Relaxed structures: C2/m CuAl(11-2) on F-43m BeSe(110)

1 cell of CuAl(11-2) on 3 of BeSe(110), with [1-10] along [1-1-2]; the film is strained by +4.6% and +0.2% in the plane and −1.5% along its normal. The learned potential PET-MAD placed the film on the substrate, for up to three pairs of terminations. DFT then relaxed up to 6 Å on each side of the interface, with the rest of the substrate held and the rest of the film rigid, and the same atoms of each slab alone.

The interface (25 Al, 30 Be, 25 Cu and 30 Se atoms), relaxed in r2SCAN+rVV10:
110
Lattice="3.6455 5.1555 0 -7.291 5.1555 0 0 0 43.2" pbc="T T F"
Se 0.002 1.208 6.962
Se -3.643 6.363 6.962
Se 0.002 6.363 6.962
Be -1.821 2.209 7.51
Be -5.466 7.365 7.51
Be -1.821 7.365 7.51
Be 0.003 0.011 8.84
Be -3.643 5.167 8.84
Be 0.003 5.167 8.84
Se -5.467 3.871 8.902
Se -1.821 3.871 8.902
Se 1.824 3.871 8.902
Se 0.001 1.28 10.71
Be -1.821 2.573 10.732
Se -3.645 6.436 10.71
Se 0.001 6.436 10.71
Be -5.467 7.729 10.732
Be -1.821 7.729 10.732
Be 0 0 12.531
Se -5.468 3.867 12.531
Se -1.823 3.867 12.531
Se 1.823 3.867 12.531
Be -3.646 5.155 12.531
Be 0 5.155 12.531
Se 0 1.289 14.354
Be -1.823 2.578 14.354
Be 1.823 2.578 14.354
Se -3.646 6.444 14.354
Se 0 6.444 14.354
Be -1.823 7.733 14.354
Be 0 0 16.177
Se -5.468 3.867 16.177
Se -1.823 3.867 16.177
Se 1.823 3.867 16.177
Be -3.646 5.155 16.177
Be 0 5.155 16.177
Se 0 1.289 17.999
Be -1.823 2.578 17.999
Be 1.823 2.578 17.999
Se -3.646 6.444 17.999
Se 0 6.444 17.999
Be -1.823 7.733 17.999
Se -5.454 3.864 19.804
Se -1.813 3.876 19.812
Se 1.837 3.879 19.784
Be -7.279 5.16 19.821
Be -3.635 5.151 19.823
Be 0.014 5.158 19.824
Be -5.454 7.702 21.532
Se 0.006 1.313 21.631
Be -1.804 2.573 21.605
Be -1.781 7.673 21.577
Se 0.045 6.43 21.671
Se -3.617 6.454 21.65
Se -5.449 3.908 23.283
Se 1.924 3.76 23.377
Se -1.789 3.916 23.426
Be 0.004 0.022 23.459
Be 0.102 5.087 23.47
Be -3.647 5.167 23.473
Cu 1.769 5.509 25.041
Cu 0.387 1.147 25.513
Al -1.635 2.668 25.62
Al -5.199 4.326 25.662
Cu -2.827 5.147 25.829
Al -4.568 6.951 25.758
Al -0.36 5.99 26.099
Cu 0.836 3.52 26.226
Cu -2.396 7.422 26.782
Al -4.015 9.569 26.752
Cu -3.616 3.131 27.186
Cu -1.291 4.042 27.699
Al 0.453 1.811 27.922
Al -3.405 5.434 28.241
Al 0.972 4.606 28.424
Cu -4.435 7.795 28.356
Cu -0.878 6.437 28.635
Al -1.93 8.822 28.769
Al -2.142 2.201 29.125
Cu 3.212 5.103 29.215
Cu -5.345 5.964 29.781
Al -1.273 4.64 30.326
Cu -2.98 6.811 30.284
Al 2.173 3.13 30.703
Cu 1.145 5.521 30.815
Al -0.754 7.389 30.975
Cu -2.65 9.262 31.13
Al -0.03 1.34 31.243
Al -3.874 4.984 31.619
Cu -2.166 2.8 31.653
Cu 0.191 3.667 32.176
Cu 2.589 4.525 32.715
Al -2.994 7.477 32.815
Cu -4.229 3.203 33.249
Al 0.457 5.962 33.198
Al -6.114 5.032 33.459
Cu -0.742 1.756 33.6
Al -1.736 4.16 33.711
Al 1.665 2.608 33.913
Cu -3.861 5.612 34.115
Cu -1.548 6.557 34.76
Cu -2.837 2.219 35.196
Al 2.744 5.073 35.308
Al -4.876 3.735 35.683
Cu -5.914 6.074 35.729
Al -3.594 7.319 35.921
Cu -2.459 4.549 35.997
Al 0.038 5.163 36.042
Al -0.638 2.558 36.073
Cu 1.599 3.296 36.355

The strained slab of C2/m CuAl(11-2) alone (25 Al and 25 Cu atoms), relaxed in r2SCAN+rVV10:
50
Lattice="3.6455 5.1555 0 -7.291 5.1555 0 0 0 24" pbc="T T F"
Al -1.284 3.162 6.607
Cu 0.524 1.332 6.708
Al -5.025 4.464 6.88
Al -4.443 7.055 6.888
Cu -2.713 5.167 6.981
Cu 1.087 3.703 7.279
Al -0.395 5.823 7.288
Al -3.841 9.545 7.745
Cu 1.929 6.266 7.843
Cu -2.254 7.491 7.817
Cu -3.434 3.031 8.196
Cu -1.25 4.032 9.023
Al 0.485 1.965 9.09
Al -3.334 5.466 9.339
Cu -4.352 7.862 9.49
Al 1.024 4.624 9.586
Cu -0.891 6.483 9.786
Al -1.872 8.848 9.859
Al -2.106 2.179 10.293
Cu 3.269 5.154 10.324
Cu -5.29 5.981 10.874
Cu -2.921 6.833 11.425
Al -1.215 4.663 11.468
Al -5.06 8.308 11.844
Cu 1.203 5.543 11.957
Al -0.695 7.411 12.116
Cu -2.592 9.284 12.272
Al 0.028 1.363 12.385
Cu -2.108 2.823 12.794
Al -3.815 5.006 12.76
Cu 0.25 3.689 13.317
Cu 2.648 4.547 13.856
Al -2.936 7.5 13.956
Al 0.516 5.985 14.339
Cu -4.171 3.225 14.39
Al -6.056 5.055 14.601
Cu -0.684 1.779 14.742
Al -1.678 4.182 14.853
Al 1.724 2.631 15.054
Cu -3.803 5.634 15.256
Cu -1.49 6.579 15.901
Cu -2.779 2.241 16.337
Al 2.802 5.095 16.449
Al -4.817 3.758 16.825
Cu -5.856 6.097 16.87
Cu -2.4 4.572 17.139
Al -3.535 7.341 17.062
Al -0.58 2.58 17.214
Al 0.096 5.186 17.183
Cu 1.657 3.318 17.496

The interface (25 Al, 30 Be, 25 Cu and 30 Se atoms), relaxed in r2SCAN+rVV10:
110
Lattice="3.6455 5.1555 0 -7.291 5.1555 0 0 0 43.2" pbc="T T F"
Se 0.002 1.208 6.981
Se -3.643 6.363 6.981
Se 0.002 6.363 6.981
Be -1.821 2.209 7.529
Be -5.466 7.365 7.529
Be -1.821 7.365 7.529
Be 0.003 0.011 8.859
Se -5.467 3.871 8.921
Se -1.821 3.871 8.921
Se 1.824 3.871 8.921
Be -3.643 5.167 8.859
Be 0.003 5.167 8.859
Se 0.001 1.28 10.729
Se -3.645 6.436 10.729
Se 0.001 6.436 10.729
Be -1.821 2.573 10.75
Be -5.467 7.729 10.75
Be -1.821 7.729 10.75
Be 0 0 12.55
Se -5.468 3.867 12.55
Se -1.823 3.867 12.55
Se 1.823 3.867 12.55
Be -3.646 5.155 12.55
Be 0 5.155 12.55
Se 0 1.289 14.373
Be -1.823 2.578 14.373
Be 1.823 2.578 14.373
Se -3.646 6.444 14.373
Se 0 6.444 14.373
Be -1.823 7.733 14.373
Be 0 0 16.195
Se -5.468 3.867 16.195
Se -1.823 3.867 16.195
Se 1.823 3.867 16.195
Be -3.646 5.155 16.195
Be 0 5.155 16.195
Se 0 1.289 18.018
Be -1.823 2.578 18.018
Be 1.823 2.578 18.018
Se -3.646 6.444 18.018
Se 0 6.444 18.018
Be -1.823 7.733 18.018
Se -5.455 3.864 19.806
Se -1.823 3.871 19.816
Se 1.835 3.878 19.832
Be -7.279 5.163 19.848
Be -3.643 5.15 19.823
Be 0.011 5.149 19.851
Be -1.827 2.555 21.594
Se -3.63 6.473 21.626
Be -5.459 7.737 21.629
Be -1.776 7.653 21.557
Se 0.005 1.327 21.665
Se 0.037 6.397 21.714
Se -5.453 3.907 23.229
Se -1.833 3.887 23.367
Be -3.656 5.169 23.397
Se 1.924 3.844 23.489
Be -7.232 5.215 23.508
Be 0.008 5.127 23.619
Cu 0.427 1.431 25.326
Al -1.706 2.63 25.535
Al -5.256 4.678 25.511
Al -4.554 7.292 25.464
Cu -2.847 5.437 25.619
Cu 0.708 3.881 25.91
Al -0.348 6.251 25.901
Al 3.081 4.837 26.472
Cu -2.43 7.716 26.577
Cu -3.655 3.393 26.952
Cu -1.355 4.318 27.477
Al 0.405 2.171 27.69
Al -3.415 5.699 28.041
Cu -4.474 8.116 28.061
Al 0.907 4.88 28.197
Cu -0.941 6.722 28.402
Al -1.981 9.125 28.537
Al -2.184 2.491 28.903
Cu 3.168 5.426 28.948
Cu -5.381 6.259 29.517
Cu -3.016 7.116 30.032
Al -1.339 4.943 30.072
Al 2.144 3.417 30.463
Cu 1.116 5.808 30.576
Al -0.782 7.676 30.736
Cu -2.679 9.549 30.891
Al -0.058 1.627 31.004
Cu -2.202 3.103 31.422
Al -3.902 5.271 31.38
Cu 0.173 3.95 31.945
Cu 2.555 4.806 32.48
Al -3.026 7.756 32.548
Cu -4.264 3.503 33.045
Al 0.419 6.26 32.955
Cu -0.75 2.076 33.332
Al -6.161 5.269 33.275
Al -1.771 4.475 33.465
Al 1.694 2.873 33.725
Cu -3.904 5.93 33.838
Cu -1.602 6.88 34.504
Cu -2.828 2.486 34.968
Al 2.458 5.518 35.002
Al -4.721 4.089 35.545
Cu -6.094 6.355 35.495
Al -0.631 2.928 35.803
Cu -2.407 4.846 35.787
Al -0.055 5.501 35.866
Al -3.687 7.038 36.063
Cu 1.651 3.557 36.15
Cu -3.303 9.373 36.341

The strained slab of C2/m CuAl(11-2) alone (25 Al and 25 Cu atoms), relaxed in r2SCAN+rVV10:
50
Lattice="3.6455 5.1555 0 -7.291 5.1555 0 0 0 24" pbc="T T F"
Cu 0.54 1.509 6.461
Al -4.493 7.394 6.67
Al -1.579 2.663 6.84
Al -5.201 4.784 6.773
Cu -2.701 5.423 6.839
Cu 0.766 3.864 7.09
Al -0.261 6.207 7.132
Al 3.037 4.858 7.474
Cu -2.32 7.739 7.625
Cu -3.609 3.399 8.07
Cu -1.308 4.347 8.7
Al 0.483 2.13 8.867
Al -3.43 5.784 9.126
Cu -4.417 8.173 9.224
Al 0.957 4.883 9.371
Cu -0.92 6.746 9.583
Al -5.621 3.975 9.653
Al -2.138 2.461 10.023
Cu 3.187 5.431 10.11
Cu -5.354 6.266 10.682
Al -1.327 4.959 11.236
Cu -3.002 7.141 11.177
Al 2.163 3.436 11.615
Cu 1.135 5.827 11.727
Al -0.764 7.695 11.887
Cu -2.66 9.569 12.042
Al -0.04 1.647 12.155
Al -3.884 5.29 12.531
Cu -2.184 3.123 12.573
Cu 0.191 3.97 13.096
Cu 2.574 4.825 13.631
Al -3.008 7.776 13.699
Al 0.438 6.28 14.107
Cu -4.246 3.523 14.196
Al -6.142 5.289 14.425
Cu -0.731 2.096 14.483
Al -1.753 4.495 14.616
Al 1.712 2.893 14.876
Cu -3.885 5.95 14.989
Cu -1.583 6.899 15.655
Cu -2.809 2.506 16.119
Al 2.476 5.538 16.153
Cu -6.075 6.375 16.646
Al -4.702 4.108 16.696
Cu -2.389 4.866 16.938
Al -0.612 2.948 16.954
Al -0.037 5.521 17.017
Al -3.668 7.058 17.214
Cu 1.669 3.576 17.301
Cu -3.284 9.392 17.492

The interface (25 Al, 30 Be, 25 Cu and 30 Se atoms), relaxed in r2SCAN+rVV10:
110
Lattice="3.6455 5.1555 0 -7.291 5.1555 0 0 0 43.2" pbc="T T F"
Se 0.002 1.208 6.947
Se -3.643 6.363 6.947
Se 0.002 6.363 6.947
Be -1.821 2.209 7.495
Be -5.466 7.365 7.495
Be -1.821 7.365 7.495
Be 0.003 0.011 8.825
Be -3.643 5.167 8.825
Be 0.003 5.167 8.825
Se -5.467 3.871 8.887
Se -1.821 3.871 8.887
Se 1.824 3.871 8.887
Se 0.001 1.28 10.695
Be -1.821 2.573 10.716
Se -3.645 6.436 10.695
Se 0.001 6.436 10.695
Be -5.467 7.729 10.716
Be -1.821 7.729 10.716
Be 0 0 12.516
Se -5.468 3.867 12.516
Se -1.823 3.867 12.516
Se 1.823 3.867 12.516
Be -3.646 5.155 12.516
Be 0 5.155 12.516
Se 0 1.289 14.339
Be -1.823 2.578 14.339
Be 1.823 2.578 14.339
Se -3.646 6.444 14.339
Se 0 6.444 14.339
Be -1.823 7.733 14.339
Be 0 0 16.161
Se -5.468 3.867 16.161
Se -1.823 3.867 16.161
Se 1.823 3.867 16.161
Be -3.646 5.155 16.161
Be 0 5.155 16.161
Se 0 1.289 17.984
Be -1.823 2.578 17.984
Be 1.823 2.578 17.984
Se -3.646 6.444 17.984
Se 0 6.444 17.984
Be -1.823 7.733 17.984
Se -1.828 3.87 19.774
Se 1.827 3.874 19.769
Be -3.642 5.147 19.811
Be -0.016 5.164 19.817
Se -1.826 9.018 19.813
Be -3.639 10.302 19.789
Be -5.434 7.688 21.525
Se 0.006 1.314 21.591
Be -1.858 2.562 21.55
Se -0.034 6.451 21.647
Be -1.836 7.737 21.639
Se -3.627 6.408 21.684
Se 1.883 3.963 23.212
Se -1.796 3.739 23.404
Be -3.627 5.007 23.429
Be 0.019 0.21 23.54
Se -5.521 3.908 23.467
Be 0.005 5.169 23.515
Cu 0.953 2.382 24.67
Cu -1.468 1.69 25.004
Cu -0.112 5.938 25.658
Al -1.784 7.861 25.666
Al 1.882 4.511 25.895
Al -2.401 5.278 26.008
Cu -4.247 7.023 26.026
Al 0.53 0.955 26.417
Cu -0.532 3.546 26.464
Al -2.934 2.622 26.88
Cu -4.596 4.719 26.944
Cu -3.356 9.009 27.339
Cu 1.601 3 27.916
Al -0.122 5.298 28.089
Al -3.572 6.739 28.405
Cu -2.534 4.386 28.528
Al -0.647 2.47 28.662
Cu -6.07 5.745 28.826
Al -1.386 8.512 28.946
Al 2.447 4.854 29.312
Cu 0.768 7.108 29.415
Cu -1.622 6.232 29.956
Al 1.601 2.4 30.517
Cu -3.984 5.385 30.475
Al -1.846 3.911 30.893
Cu -0.817 1.52 31.006
Al -6.21 4.807 31.166
Cu -0.668 8.089 31.321
Al 0.358 5.7 31.434
Cu 2.486 4.24 31.844
Al -3.127 7.226 31.783
Cu 0.126 3.38 32.324
Cu -2.295 2.542 32.93
Al -3.937 4.729 32.976
Al -0.161 1.086 33.392
Cu -2.752 8.998 33.424
Al -0.893 7.081 33.61
Cu 1.054 5.274 33.791
Al 2.02 2.895 33.918
Cu -3.165 6.65 34.348
Al -0.949 3.885 34.512
Cu -5.394 5.618 34.913
Cu 3.178 4.822 35.4
Al -2.408 1.883 35.557
Al -3.263 4.588 35.74
Cu -1.051 5.974 35.801
Al -2.071 8.41 35.855
Al 0.285 1.905 36.135
Cu -4.567 7.702 36.23
Al 0.959 4.446 36.348

The strained slab of C2/m CuAl(11-2) alone (25 Al and 25 Cu atoms), relaxed in r2SCAN+rVV10:
50
Lattice="3.6455 5.1555 0 -7.291 5.1555 0 0 0 25.6" pbc="T T F"
Cu 0.875 2.548 6.97
Cu -1.432 1.52 7.561
Cu -0.11 5.818 7.951
Al 2.006 4.347 8.069
Al -1.88 7.774 8.199
Al -2.45 5.191 8.282
Cu -4.303 7.093 8.262
Cu -0.6 3.505 8.647
Al 0.644 0.948 8.672
Al -2.986 2.612 9.11
Cu -4.622 4.704 9.182
Cu -3.402 9.023 9.721
Cu 1.55 3.017 10.239
Al -0.116 5.17 10.368
Al -3.622 6.686 10.635
Cu -2.569 4.334 10.815
Al -0.69 2.408 10.884
Cu -6.087 5.729 11.113
Al -1.393 8.482 11.202
Al 2.405 4.844 11.605
Cu 0.735 7.041 11.659
Cu -1.65 6.198 12.212
Cu -4.015 5.356 12.74
Al 1.57 2.371 12.783
Al -1.877 3.881 13.159
Cu -0.848 1.491 13.272
Al -6.241 4.778 13.431
Cu -0.699 8.06 13.586
Al 0.326 5.671 13.7
Al -3.158 7.197 14.049
Cu 2.455 4.211 14.109
Cu 0.095 3.351 14.589
Cu -2.326 2.513 15.195
Al -3.969 4.7 15.242
Al -0.193 1.056 15.657
Cu -2.783 8.969 15.69
Al -0.924 7.052 15.875
Cu 1.022 5.244 16.056
Al 1.989 2.866 16.183
Cu -3.196 6.621 16.613
Al -0.98 3.856 16.778
Cu -5.426 5.589 17.178
Cu 3.146 4.792 17.665
Al -2.439 1.853 17.822
Al -3.294 4.559 18.005
Cu -1.082 5.945 18.066
Al -2.102 8.381 18.12
Al 0.254 1.876 18.4
Cu -4.598 7.673 18.495
Al 0.928 4.417 18.613
